Relaxed structures: AgIn2 with Cu on 3 of 8 Ag sites

The cell and atoms relaxed within their starting symmetry. The learned potential PET-MAD chose the sites of any additives.

The crystal (Ag5Cu3In16), relaxed in r2SCAN:
{"group": "I422", "cell": {"a": 9.618, "c": 11.061}, "sites": [["Ag", "2a", 0, 0, 0], ["Ag", "4c", 0, 0.5, 0], ["Ag", "4d", 0, 0.5, 0.25], ["Cu", "2b", 0, 0, 0.5], ["Cu", "4e", 0, 0, 0.2546], ["In", "16k", 0.0901, 0.2386, 0.3769], ["In", "16k", 0.0945, 0.243, 0.8693]]}
